Relaxed structures: Pm-3m CoAl(110) on Fm-3m Al(110)

2 cells of CoAl(110) on 2 of Al(110), with [1-1-1] along [1-1-2]; the film is strained by −0.1% and −0.1% in the plane and +0.2% along its normal. The learned potential PET-MAD placed the film on the substrate, for up to three pairs of terminations. DFT then relaxed up to 6 Å on each side of the interface, with the rest of the substrate held and the rest of the film rigid, and the same atoms of each slab alone.

The interface (30 Al and 12 Co atoms), relaxed in r2SCAN+rVV10:
42
Lattice="2.8127 3.9777 0 -2.8127 3.9777 0 0 0 38.4" pbc="T T F"
Al 0 0.001 7.638
Al 0 3.978 7.638
Al 1.405 1.988 8.957
Al 1.406 5.965 8.957
Al -2.812 3.976 10.43
Al 0.001 3.976 10.43
Al -1.405 1.987 11.8
Al -1.405 5.965 11.8
Al 0 0 13.24
Al 0 3.978 13.24
Al 1.405 1.989 14.681
Al 1.405 5.967 14.68
Al -0.003 3.978 16.065
Al 2.81 3.978 16.065
Al 1.402 1.989 17.488
Al 1.402 5.967 17.488
Al -0.006 3.978 18.855
Al 2.807 3.978 18.855
Al -0.007 1.989 20.817
Co -1.413 3.978 20.808
Co 1.4 3.978 20.808
Al -0.007 5.967 20.817
Co 1.4 1.989 22.817
Al -0.007 3.978 22.812
Al 2.806 3.978 22.812
Co 1.4 5.967 22.817
Al -0.007 1.989 24.811
Co -1.413 3.978 24.801
Co 1.4 3.978 24.801
Al -0.007 5.967 24.811
Co 1.4 1.989 26.795
Al -0.007 3.978 26.805
Al 2.805 3.978 26.805
Co 1.4 5.967 26.795
Al -0.007 1.989 28.8
Co -1.413 3.978 28.753
Co 1.4 3.978 28.753
Al -0.007 5.967 28.8
Co 1.401 1.992 30.692
Co 1.401 5.97 30.692
Al -0.006 3.983 30.851
Al 2.807 3.983 30.851

The strained slab of Pm-3m CoAl(110) alone (12 Al and 12 Co atoms), relaxed in r2SCAN+rVV10:
24
Lattice="2.8127 3.9777 0 -2.8127 3.9777 0 0 0 24" pbc="T T F"
Al -0.008 1.991 6.91
Al -0.008 5.969 6.91
Co -1.414 3.98 7.091
Co 1.399 3.98 7.091
Co 1.399 1.99 9.025
Al -0.008 3.979 8.994
Al 2.805 3.979 8.994
Co 1.399 5.968 9.025
Al -0.008 1.99 10.993
Co -1.414 3.979 11.004
Co 1.399 3.979 11.004
Al -0.008 5.968 10.993
Co 1.399 1.99 12.987
Al -0.008 3.979 12.997
Al 2.804 3.979 12.997
Co 1.399 5.968 12.987
Co -1.414 3.978 14.945
Co 1.399 3.978 14.945
Al -0.008 1.989 14.992
Al -0.008 5.967 14.992
Co 1.399 1.993 16.883
Co 1.399 5.971 16.883
Al -0.007 3.983 17.043
Al 2.805 3.983 17.043
